Relaxed structures: amorphous SiO2/HfO2 with an oxide layer of 50% Al and 50% Ti

Each slab has the added oxide between SiO2 below and HfO2 above. Learned potentials melted, quenched and relaxed it. DFT then relaxed only its middle, for up to 12 steps.

A slab (Al4Hf24O110Si24Ti4), relaxed in r2SCAN:
166
Lattice="10.5 0 0 0 10.5 0 0 0 29" pbc="T T F"
O 6.755 5.609 5.469
O 3.919 6.022 5.459
O 9.316 6.219 5.476
O 10.026 8.776 5.476
O 8.464 3.611 5.643
O 1.366 6.71 5.642
O 8.96 0.891 5.858
Si 8.218 5.173 6.043
Si 10.4 7.28 6.043
Si 5.292 5.45 6.143
O 2.693 2.35 6.156
O 5.055 3.831 6.21
O 0.951 0.298 6.323
Si 9.948 10.167 6.326
Si 2.692 6.386 6.494
Si 8.991 2.382 6.562
Si 4.161 2.634 6.828
O 0.071 2.704 6.835
O 4.995 1.237 6.85
Si 1.38 1.749 6.921
O 3.12 7.67 7.388
O 5.401 6.365 7.51
O 5.299 9.043 7.462
O 2.547 5.173 7.587
O 8.339 5.241 7.661
O 10.437 7.407 7.674
O 9.418 9.768 7.824
O 8.08 2.36 7.916
Si 5.199 0.071 7.977
Si 4.609 7.704 8.045
O 3.86 3.095 8.35
O 1.715 1.569 8.485
O 6.625 0.3 8.684
Si 9.597 8.398 8.674
Si 3.162 4.442 8.914
O 8.208 7.57 8.943
O 3.906 0.121 8.955
Si 8.342 5.941 9.102
Si 7.522 1.584 9.257
Si 2.933 1.281 9.397
O 4.836 7.648 9.623
O 4.327 5.171 9.745
O 6.831 5.668 9.675
O 6.489 2.608 9.987
O 2.106 4.065 10.051
O 10.268 8.729 10.078
O 9.266 5.229 10.201
O 8.595 1.155 10.342
Si 5.459 6.24 10.253
O 2.527 1.388 10.868
Si 6.275 2.74 11.596
Si 2.061 4.54 11.647
Si 9.684 9.032 11.6
Si 9.525 4.627 11.724
O 8.075 8.72 11.704
O 4.711 2.325 11.752
O 5.715 6.689 11.78
O 9.351 3.039 11.892
O 0.568 4.943 11.89
O 9.963 0.068 11.975
Si 8.911 1.404 12.1
O 2.926 5.791 12.102
Si 3.235 1.942 12.241
O 6.62 4.165 12.195
O 7.188 1.63 12.396
O 10.486 7.929 12.482
Ti 6.494 8.231 12.506
O 2.411 3.259 12.604
O 5.295 9.604 12.799
O 8.996 5.719 12.906
O 3.119 0.655 13.174
Si 10.11 6.859 13.641
Si 4.497 0.053 13.804
O 9.062 1.25 13.874
Hf 6.747 5.363 13.882
O 4.704 4.895 13.986
Ti 3.12 6.07 13.957
O 6.848 7.408 13.964
O 5.235 1.397 14.311
O 0.929 6.177 14.32
O 3.851 7.582 14.393
Hf 7.227 1.843 14.743
O 7.881 3.879 14.711
O 9.294 7.654 14.781
O 4.132 10.019 15.302
O 7.349 0 15.679
O 2.851 5.367 15.675
O 0.763 9.723 15.705
Hf 9.611 0.282 15.797
Hf 4.537 4.193 15.937
O 6.235 5.554 15.874
Al 4.114 8.363 15.955
O 3.261 2.648 16.055
Al 4.264 1.177 16.198
O 8.551 2.088 16.324
O 5.935 2.674 16.268
O 0.267 3.58 16.31
Al 8.937 3.84 16.286
Hf 0.988 5.492 16.53
O 9.322 5.6 16.466
Ti 9.303 7.526 16.646
O 5.444 8.228 17.1
O 9.036 9.339 17.095
O 2.938 8.148 17.191
O 0.477 7.357 17.331
O 2.814 0.644 17.38
O 0.157 0.951 17.402
O 5.464 0.652 17.467
Hf 1.439 9.492 17.623
Hf 6.996 9.545 17.623
Hf 1.562 2.461 17.678
O 7.758 7.442 17.735
O 7.777 3.968 17.819
O 4.775 4.775 17.812
Hf 6.734 5.717 17.817
Ti 6.98 2.21 17.966
O 1.852 4.525 18.047
O 8.103 0.82 18.596
Hf 4.257 7.925 19.005
Hf 4.182 0.74 19.106
O 3.171 2.54 19.085
Al 9.926 0.883 19.205
Hf 3.485 4.601 19.323
O 3.139 9.575 19.334
O 0.415 9.87 19.346
O 0.449 2.39 19.375
O 5.938 2.478 19.374
O 5.794 6.389 19.43
O 2.991 6.461 19.447
O 5.829 9.57 19.395
O 4.58 0.925 21.092
O 9.83 0.93 21.09
O 4.584 4.426 21.093
O 9.834 4.431 21.091
O 4.586 7.931 21.095
O 9.837 7.923 21.093
O 1.855 0.924 21.286
O 7.105 0.926 21.289
O 1.859 4.426 21.288
O 7.109 4.426 21.287
O 1.864 7.924 21.286
O 7.111 7.924 21.288
Hf 0.741 2.675 21.573
Hf 5.991 2.676 21.576
Hf 0.743 6.176 21.577
Hf 5.995 6.175 21.577
Hf 0.744 9.673 21.573
Hf 5.992 9.674 21.577
Hf 3.326 0.924 22.675
Hf 8.576 0.926 22.674
Hf 3.326 4.423 22.676
Hf 8.578 4.426 22.676
Hf 3.33 7.924 22.678
Hf 8.58 7.924 22.677
O 4.618 2.675 23.045
O 9.868 2.678 23.042
O 4.621 6.173 23.046
O 9.872 6.175 23.048
O 9.87 9.677 23.041
O 2.177 2.673 23.102
O 7.428 2.677 23.104
O 2.18 6.175 23.106
O 7.431 6.175 23.105
O 2.179 9.673 23.102
O 4.621 9.676 23.05
O 7.43 9.674 23.103

A slab (Al4Hf24O110Si24Ti4), relaxed in r2SCAN:
166
Lattice="10.5 0 0 0 10.5 0 0 0 29" pbc="T T F"
O 10.09 9.16 5.488
O 9.346 1.275 5.572
O 10.116 6.56 5.557
O 9.196 4.045 5.703
O 2.081 8.043 5.797
Si 0.441 7.893 6.069
O 7.469 5.895 6.238
Si 9.087 5.543 6.349
Si 9.2 10.285 6.264
O 4.703 9.292 6.388
O 7.614 9.796 6.36
Si 9.341 2.633 6.493
O 4.55 5.86 6.544
O 5.853 1.203 6.554
Si 3.198 8.731 6.869
Si 6.062 10.117 6.899
O 5.995 3.833 7.015
Si 6.083 5.442 7.011
O 0.166 2.857 7.395
Si 6.465 2.39 7.497
O 8.076 2.392 7.472
O 2.293 9.936 7.464
Si 3.392 6.002 7.745
O 0.282 7.858 7.711
O 10.027 10.475 7.669
O 1.754 5.787 7.812
O 9.614 5.577 7.925
O 3.493 7.612 8.022
Si 1.002 10.329 8.363
O 6.267 6.156 8.454
Si 0.398 6.431 8.521
O 6.15 9.936 8.516
O 3.85 4.76 8.715
O 1.461 1.271 8.945
Si 0.568 2.601 8.937
O 6.029 2.026 9.015
O 1.536 3.733 9.528
O 1.047 9.336 9.622
Si 6.337 0.573 9.698
O 9.774 2.361 9.897
Si 3.021 4.125 10.004
Si 6.225 6.135 10.063
O 0.404 6.601 10.084
O 7.813 0.568 10.367
O 3.968 2.959 10.618
O 5.236 7.314 10.627
O 5.118 0.238 10.702
O 5.865 4.711 10.723
O 7.655 6.517 10.711
Si 9.146 1.325 11.007
Si 1.101 9.814 11.162
O 10.249 0.163 11.322
O 2.765 5.099 11.302
O 2.464 0.203 11.388
Si 5.243 3.467 11.533
Si 0.362 7.125 11.619
Si 4.011 0.042 11.823
O 1.334 8.384 11.917
O 9.429 7.778 11.975
O 6.201 2.307 12.07
Si 8.038 7.044 12.183
Si 5.176 7.778 12.179
O 8.866 2.06 12.385
O 0.602 5.798 12.484
O 4.346 9.108 12.466
O 1.438 3.141 12.604
Si 1.797 4.715 12.594
O 6.824 8.201 12.619
O 4.671 3.813 13.046
O 4.012 1.087 13.091
O 4.68 6.652 13.118
O 8.097 5.903 13.279
Ti 2.105 1.625 13.502
O 1.076 0.204 13.65
Al 5.413 2.058 13.697
Al 8.303 2.085 14.001
O 2.516 5.022 14.044
Al 4.29 5.248 14.006
Al 7.188 9.449 14.027
O 6.849 0.793 14.158
O 8.848 9.343 14.337
O 7.815 3.718 14.675
Si 8.532 5.259 14.74
O 10.113 5.26 15.001
O 9.494 1.558 15.139
O 2.389 1.976 15.168
Hf 10.4 10.164 15.18
O 5.339 5.348 15.334
O 5.09 2.466 15.379
O 6.234 8.95 15.408
O 0.958 8.623 15.803
O 7.676 6.062 15.855
Hf 1.438 5.101 16.005
O 2.678 6.684 16.149
Ti 6.627 0.256 16.422
Hf 6.317 3.833 16.474
Hf 5.984 7.062 16.545
O 7.338 1.912 16.621
O 0.275 3.437 16.846
Hf 3.48 1.915 16.905
Ti 2.327 8.312 16.904
O 2.755 3.907 17.038
O 0.021 0.392 17.119
Hf 9.35 2.152 17.176
O 2.736 10.256 17.262
O 5.128 0.47 17.389
O 7.879 9.954 17.405
O 4.469 8.153 17.579
O 8.065 4.042 17.656
O 5.429 5.473 17.668
O 5.057 2.936 17.925
O 0.89 5.643 17.898
O 7.231 7.239 18.189
O 1.504 8.022 18.544
O 2.342 1.946 18.626
Hf 1.108 3.617 18.725
Hf 4.443 9.682 18.799
Hf 1.024 0.312 18.931
O 10.279 2.064 19.005
Hf 4.561 4.448 19.055
Hf 8.101 5.49 19.056
Hf 8.122 8.906 19.104
O 9.429 7.229 19.293
Ti 0.632 6.652 19.393
O 6.284 9.551 19.649
O 9.827 9.833 19.637
O 2.663 4.653 19.689
O 9.944 4.743 19.672
O 6.42 4.628 19.771
O 2.744 9.925 19.751
O 1.038 0.735 21.31
O 4.549 0.73 21.314
O 8.049 0.734 21.311
O 1.032 5.983 21.307
O 4.548 5.979 21.309
O 8.037 5.985 21.31
O 1.038 3.459 21.5
O 4.541 3.453 21.498
O 8.038 3.458 21.502
O 1.043 8.709 21.496
O 4.546 8.706 21.502
O 8.044 8.707 21.507
Hf 2.789 4.572 21.788
Hf 6.29 4.576 21.793
Hf 9.787 4.577 21.791
Hf 2.794 9.825 21.793
Hf 6.297 9.825 21.796
Hf 9.794 9.829 21.794
Hf 1.039 1.992 22.892
Hf 4.542 1.992 22.893
Hf 8.041 1.991 22.893
Hf 1.04 7.242 22.887
Hf 4.543 7.239 22.89
Hf 8.043 7.239 22.894
O 2.791 0.7 23.261
O 6.298 0.701 23.265
O 9.794 0.701 23.267
O 2.79 3.141 23.318
O 6.287 3.143 23.322
O 9.789 3.143 23.32
O 2.79 5.95 23.252
O 6.292 5.95 23.266
O 9.788 5.951 23.262
O 2.791 8.389 23.318
O 6.291 8.391 23.324
O 9.797 8.392 23.32

A slab (Al4Hf24O110Si24Ti4), relaxed in r2SCAN:
166
Lattice="10.5 0 0 0 10.5 0 0 0 29" pbc="T T F"
O 8.869 8.301 5.379
O 10.175 5.834 5.501
O 0.759 0.532 5.637
O 6.502 7.397 5.627
O 6.655 10.052 5.63
O 0.396 3.266 5.682
O 6.299 2.237 5.766
O 8.28 4 5.781
O 0.887 8.255 5.941
Si 7.415 8.677 6.024
Si 10.03 7.358 6.067
Si 9.808 4.388 6.175
O 5.803 4.938 6.179
Si 6.811 3.659 6.372
Si 0.844 1.93 6.487
Si 6.358 0.833 6.611
Si 0.954 9.727 6.623
Si 6.037 6.415 6.822
O 2.39 1.992 7.05
O 4.859 0.7 7.327
O 2.43 9.941 7.291
O 7.738 0.859 7.509
O 4.779 7.23 7.464
O 9.678 7.114 7.63
O 10.159 9.803 7.645
O 10.222 1.77 7.687
O 7.6 8.695 7.666
Si 3.263 0.778 7.761
O 9.866 4.404 7.79
O 6.827 3.411 7.969
O 7.197 6.24 7.98
Si 9.21 0.554 8.156
Si 8.287 7.394 8.399
O 2.878 5.903 8.531
O 4.265 3.652 8.788
Si 3.914 7.117 8.807
O 1.555 3.725 9.065
Si 0.014 4.219 9.248
Si 5.852 3.421 9.294
Si 2.952 4.472 9.294
O 3.084 8.393 9.341
O 3.358 0.908 9.36
O 8.961 0.632 9.748
O 8.675 7.541 9.948
O 0.899 1.004 10.025
O 10.479 5.62 10.055
O 4.787 6.704 10.119
O 9.761 3.129 10.181
O 6.012 2.108 10.28
O 6.326 4.632 10.283
O 0.756 8.132 10.481
Si 2.366 0.857 10.622
Si 10.001 1.575 10.575
Si 10.07 7.057 10.655
Si 2.312 8.432 10.779
O 3.079 4.83 10.877
Si 3.933 6.112 11.388
O 2.512 9.914 11.391
O 2.593 2.003 11.707
O 2.938 7.326 11.82
Si 6.309 1.881 11.893
Si 6.369 4.839 11.895
O 7.479 0.811 12.186
O 9.95 1.388 12.171
O 9.829 6.954 12.25
O 7.421 5.964 12.349
O 6.646 3.371 12.513
O 4.967 5.497 12.458
O 5.058 1.328 12.729
Si 8.838 0.591 13.059
Al 3.484 1.723 13.106
Si 8.794 6.124 13.16
O 9.306 9.577 13.315
O 9.313 4.654 13.483
O 8.686 1.315 14.511
O 8.666 7.058 14.549
O 2.769 1.878 14.626
Al 9.854 8.537 14.592
O 1.436 4.763 14.822
Al 10.214 4.313 14.864
O 0.816 7.636 14.939
O 3.799 6.817 15.596
Ti 2.064 3.101 15.724
O 0.128 2.899 15.824
Hf 1.888 6.427 15.969
O 9.738 9.595 16.054
Ti 8.553 0.643 16.189
O 9.55 5.159 16.246
O 6.903 0.065 16.273
O 3.38 4.138 16.314
Al 8.228 6.436 16.263
O 6.771 7.783 16.365
Ti 5.337 6.625 16.522
O 6.785 5.301 16.563
O 8.777 2.064 17.466
O 9.027 7.33 17.619
O 1.698 2.704 17.73
Hf 10.132 3.686 17.74
O 1.635 7.857 17.693
O 1.478 5.289 17.814
O 4.766 8.045 17.814
Hf 6.526 9.339 17.844
O 4.815 0.044 18.029
O 1.468 10.413 17.986
O 5.088 3.033 18.079
O 4.879 5.536 18.074
Hf 10.295 9.103 18.1
O 8.489 10.089 18.187
Hf 3.274 3.995 18.345
Ti 6.574 4.231 18.374
Hf 3.154 9.292 18.387
O 8.422 4.654 18.463
O 6.841 7.759 19.333
Hf 8.536 1.258 19.445
Hf 1.468 1.384 19.456
Hf 5.099 1.483 19.471
O 10.246 2.536 19.486
O 6.948 2.601 19.474
Hf 8.63 6.492 19.455
Hf 1.449 6.574 19.48
Hf 5.008 6.849 19.606
O 3.243 2.49 19.727
O 10.291 7.826 19.684
O 3.186 7.854 19.801
O 10.287 0.014 19.902
O 6.676 0.078 19.875
O 6.555 5.298 19.94
O 10.338 5.314 19.947
O 3.162 0.011 19.976
O 3.174 5.3 19.952
O 1.476 1.193 21.598
O 4.98 1.188 21.597
O 8.484 1.192 21.602
O 1.48 6.444 21.61
O 4.982 6.439 21.607
O 8.488 6.441 21.606
O 1.483 3.917 21.806
O 4.98 3.912 21.796
O 8.485 3.915 21.801
O 1.484 9.164 21.798
O 4.985 9.162 21.792
O 8.488 9.164 21.796
Hf 3.233 5.03 22.093
Hf 6.732 5.03 22.087
Hf 10.234 5.033 22.094
Hf 3.235 10.279 22.078
Hf 6.736 10.279 22.081
Hf 10.235 10.283 22.084
Hf 1.482 2.441 23.188
Hf 4.981 2.441 23.183
Hf 8.482 2.444 23.188
Hf 1.485 7.697 23.193
Hf 4.986 7.695 23.188
Hf 8.487 7.695 23.188
O 3.23 1.148 23.549
O 6.732 1.148 23.554
O 10.232 1.151 23.558
O 3.234 3.59 23.621
O 6.729 3.59 23.611
O 10.232 3.592 23.62
O 3.235 6.402 23.564
O 6.737 6.399 23.558
O 10.234 6.403 23.568
O 3.237 8.845 23.611
O 6.736 8.842 23.609
O 10.236 8.847 23.616

A slab (Al4Hf24O110Si24Ti4), relaxed in r2SCAN:
166
Lattice="10.5 0 0 0 10.5 0 0 0 29" pbc="T T F"
O 4.819 0.511 5.409
O 2.461 5.691 5.572
O 5.513 8.206 5.56
O 10.147 10.12 5.649
O 2.208 0.648 5.737
O 5.112 5.533 5.749
O 7.657 6.452 5.714
O 1.726 8.403 5.675
O 7.354 10.024 5.676
O 3.628 3.132 5.763
O 10.402 6.494 5.942
Si 5.764 9.775 6.004
Si 3.611 1.467 6.085
Si 3.704 4.766 6.175
Si 6.106 6.777 6.152
Si 1.471 6.856 6.21
Si 1.202 9.896 6.155
Si 8.765 9.824 6.493
Si 8.962 6.721 6.684
O 8.879 8.307 7.089
O 5.441 9.821 7.611
O 8.666 0.412 7.683
O 3.866 1.414 7.686
O 8.414 3.063 7.83
O 3.632 4.993 7.796
O 1.766 6.825 7.819
O 6.324 6.992 7.758
O 1.096 9.805 7.759
O 8.94 5.704 7.964
Si 5.03 0.634 8.502
Si 7.987 1.631 8.48
O 6.371 1.542 8.553
Si 3.048 6.274 8.64
Si 8.961 4.293 8.761
O 4.09 7.516 8.839
O 0.04 3.918 9.121
Si 5.683 7.558 9.106
O 0.388 1.154 9.421
Si 0.708 10.048 9.354
O 6.115 8.958 9.836
O 4.342 0.875 9.955
Si 0.709 2.643 9.974
O 2.614 5.618 10.014
O 10.032 9.122 10.042
O 8.263 1.534 10.078
O 2.324 2.723 10.105
O 6.193 6.473 10.19
O 8.601 4.594 10.346
O 1.977 9.71 10.303
Si 3.684 2.122 10.779
O 4.715 3.417 10.956
O 10.469 2.914 11.414
O 8.47 7.404 11.423
Si 5.694 9.314 11.4
Si 7.692 1.016 11.533
Si 9.802 4.409 11.53
Si 2.152 5.887 11.523
O 4.134 9.142 11.511
Si 6.947 6.808 11.586
Si 9.383 8.84 11.562
Si 2.554 9.002 11.646
O 6.208 0.309 11.653
O 0.618 5.381 11.664
O 2.158 7.455 11.768
O 8.563 10.204 11.883
Si 4.816 4.437 12.22
O 3.341 1.568 12.25
O 6.34 5.335 12.294
O 6.242 8.075 12.339
O 3.406 5.219 12.406
O 7.641 2.276 12.502
O 8.875 4.658 12.837
O 10.343 8.749 12.819
O 2.206 9.693 13.049
Al 7.252 3.81 13.195
O 5.33 3.562 13.499
Ti 3.141 0.726 13.851
Al 0.612 9.497 14.253
O 4.664 10.32 14.448
O 0.553 4.31 14.482
O 1.381 0.689 14.585
O 7.563 4.244 14.848
Ti 9.408 5.041 14.774
O 3.22 2.378 14.899
O 9.282 6.781 15.119
O 1.402 8.142 15.132
Al 4.615 3.425 15.172
Hf 1.109 2.624 15.379
O 9.75 2.001 15.647
O 9.797 9.665 15.609
O 4.425 5.08 15.659
Ti 5.359 9.334 15.82
O 4.193 7.914 15.895
O 6.728 7.925 16.107
O 5.824 2.772 16.28
Ti 2.378 7.646 16.448
Hf 8.794 8.148 16.538
Al 7.449 3.752 16.556
O 9.245 4.402 16.557
Hf 5.382 6.34 16.726
O 1.639 3.553 17.037
Hf 9.549 0.763 17.111
O 5.026 10.368 17.194
O 7.737 10.05 17.312
O 1.058 0.774 17.499
O 6.869 5.241 17.462
O 1.606 6.274 17.559
O 2.416 8.945 17.624
O 7.734 2.408 17.748
Hf 0.088 4.861 17.949
O 9.18 6.655 17.922
Hf 5.652 1.568 17.984
O 9.811 9.127 18.284
O 4.334 6.493 18.388
O 3.929 2.264 18.484
O 10.354 2.833 18.529
Hf 1.952 2.414 18.773
Hf 1.127 9.643 18.929
Hf 7.801 5.956 19.294
Hf 7.915 9.767 19.337
O 9.22 0.799 19.382
Hf 2.662 6.237 19.363
Hf 8.617 2.79 19.551
O 1.726 4.44 19.604
O 9.395 4.746 19.589
O 6.575 0.785 19.699
O 7.122 7.86 19.703
O 1.571 0.812 19.918
O 6.932 4.197 19.877
O 1.525 7.801 19.857
O 2.784 2.586 21.477
O 8.036 2.587 21.495
O 2.779 6.085 21.476
O 8.031 6.09 21.494
O 2.785 9.599 21.478
O 8.04 9.596 21.495
O 0.254 2.586 21.681
O 5.51 2.588 21.687
O 0.251 6.085 21.678
O 5.506 6.09 21.681
O 0.257 9.588 21.683
O 5.511 9.591 21.686
Hf 1.371 0.838 21.963
Hf 6.626 0.84 21.98
Hf 1.367 4.336 21.961
Hf 6.622 4.339 21.977
Hf 1.366 7.837 21.959
Hf 6.621 7.839 21.978
Hf 4.031 2.588 23.068
Hf 9.288 2.584 23.078
Hf 4.03 6.088 23.065
Hf 9.285 6.084 23.077
Hf 4.034 9.591 23.066
Hf 9.29 9.586 23.078
O 2.74 0.843 23.439
O 2.737 4.339 23.434
O 2.737 7.84 23.428
O 5.18 0.838 23.5
O 7.994 0.839 23.456
O 10.438 0.835 23.498
O 5.176 4.341 23.495
O 7.99 4.338 23.451
O 10.433 4.335 23.495
O 5.176 7.839 23.496
O 7.991 7.839 23.451
O 10.433 7.833 23.493

A slab (Al4Hf24O110Si24Ti4), relaxed in r2SCAN:
166
Lattice="10.5 0 0 0 10.5 0 0 0 29" pbc="T T F"
O 3.032 5.545 5.427
O 3.666 2.724 5.504
O 1.016 7.548 5.462
O 8.821 7.913 5.728
O 10.329 9.98 5.652
O 4.324 0.111 5.888
O 6.169 8.656 5.852
O 1.853 0.997 6.035
O 9.912 2.078 6.149
O 6.963 6.157 6.092
Si 2.386 6.914 6.109
O 3.54 8.05 6.09
Si 10.304 8.427 6.13
Si 3.625 4.202 6.194
Si 3.38 1.358 6.356
Si 7.364 7.682 6.396
Si 4.714 9.126 6.433
Si 0.332 0.782 6.471
O 7.902 3.769 6.58
O 5.187 4.408 6.561
O 10.488 4.592 6.872
Si 6.7 4.818 6.938
Si 9.413 3.357 7.016
O 2.556 3.998 7.417
O 1.871 6.428 7.593
Si 1.29 4.928 7.829
O 10.494 8.426 7.761
O 3.558 1.579 7.963
O 7.48 7.823 7.995
O 4.841 9.188 8.035
O 0.295 0.471 8.074
O 6.757 5.049 8.549
O 9.469 2.91 8.577
Si 10.331 9.633 8.85
O 8.727 9.822 9.136
O 4.723 3.605 9.177
O 0.85 4.639 9.337
Si 4.14 2.042 9.368
Si 7.735 8.564 9.4
Si 4.937 9.597 9.587
Si 6.184 4.127 9.746
O 5.027 0.722 9.771
Si 10.118 3.73 9.88
O 6.348 9.015 10.081
O 0.585 9.354 10.192
O 6.911 2.723 10.286
O 8.49 7.581 10.43
O 3.686 8.919 10.418
O 8.981 4.716 10.456
O 3.157 2.169 10.652
O 6.48 5.057 11.076
O 0.226 2.982 11.191
Si 8.001 4.983 11.697
Si 0.343 9.595 11.782
Si 8.712 7.735 12.044
Si 3.161 8.988 11.964
Ti 6.692 2.4 12.068
O 1.902 10.017 12.086
O 9.72 0.137 12.231
Si 3.562 2.454 12.197
O 5.065 3.127 12.281
O 10.29 8.129 12.322
O 6.304 0.648 12.375
O 8.373 6.24 12.579
Si 0.77 3.333 12.711
O 8.052 3.641 12.714
O 7.736 8.812 12.676
O 2.39 3.354 12.797
O 4.525 9.3 12.763
O 2.577 7.809 12.966
O 3.785 1.173 13.147
Si 5.069 0.179 13.343
O 0.257 4.734 13.336
Al 8.368 10.297 13.319
O 0.141 2.192 13.694
O 7.923 1.436 14.055
Al 9.021 2.787 14.13
Si 2.066 8.294 14.446
O 1.175 9.619 14.604
O 5.439 0.082 14.891
O 9.014 6.836 15.037
O 8.566 9.753 15.013
Hf 10.379 5.522 15.178
O 1.523 6.925 15.177
O 9.172 3.908 15.437
O 3.323 8.607 15.536
Hf 0.973 0.818 15.704
Al 7.951 0.658 15.958
O 6.537 8.092 16.048
Al 4.165 10.178 16.019
O 3.083 1.103 16.111
O 1.194 2.821 16.105
Ti 8.329 8.156 16.051
O 9.581 1.416 16.205
O 6.994 1.998 16.649
Hf 2.882 6.889 16.826
O 2.728 4.988 16.91
O 10.119 8.408 17.009
O 0.08 5.165 17.227
Hf 2.848 2.979 17.261
Hf 9.844 3.181 17.364
O 7.768 10.011 17.468
O 1.093 0.111 17.612
O 4.76 9.765 17.608
O 4.854 3.775 17.74
O 4.606 6.869 17.796
O 8.013 7.214 17.816
O 8.037 4.167 17.878
Ti 6.525 3.034 18.015
Hf 6.236 8.188 18.051
O 1.813 7.228 18.42
O 1.182 3.078 18.545
Ti 0.217 8.357 18.589
O 3.202 1.747 18.884
O 9.573 1.697 18.908
Hf 0.995 5.31 19.125
Hf 8.102 0.375 19.23
O 6.364 1.571 19.188
Hf 4.797 5.372 19.233
Hf 8.176 5.758 19.228
Hf 4.534 0.311 19.307
Hf 1.194 1.019 19.315
O 10.008 6.873 19.424
O 6.333 6.743 19.556
O 6.405 4.262 19.75
O 2.911 4.721 19.718
O 6.351 9.548 19.722
O 9.895 9.703 19.702
O 9.802 4.396 19.757
O 2.777 9.886 19.777
O 1.11 0.34 21.379
O 4.617 0.342 21.373
O 8.12 0.336 21.383
O 1.106 5.587 21.379
O 4.616 5.587 21.375
O 8.112 5.586 21.379
O 1.11 3.063 21.567
O 4.613 3.065 21.568
O 8.111 3.058 21.568
O 1.115 8.315 21.57
O 4.619 8.317 21.558
O 8.12 8.312 21.57
Hf 2.861 4.183 21.86
Hf 6.364 4.183 21.862
Hf 9.86 4.182 21.86
Hf 2.868 9.434 21.857
Hf 6.371 9.434 21.857
Hf 9.867 9.435 21.868
Hf 1.113 1.598 22.959
Hf 4.615 1.6 22.957
Hf 8.113 1.598 22.963
Hf 1.111 6.849 22.959
Hf 8.114 6.847 22.96
Hf 4.614 6.852 22.952
O 2.869 0.31 23.324
O 6.365 0.311 23.326
O 9.868 0.309 23.339
O 2.862 5.562 23.325
O 6.365 5.561 23.331
O 9.862 5.558 23.331
O 9.861 2.75 23.388
O 2.862 2.751 23.387
O 6.362 2.752 23.392
O 2.868 8.001 23.382
O 6.362 8.002 23.382
O 9.864 8 23.395
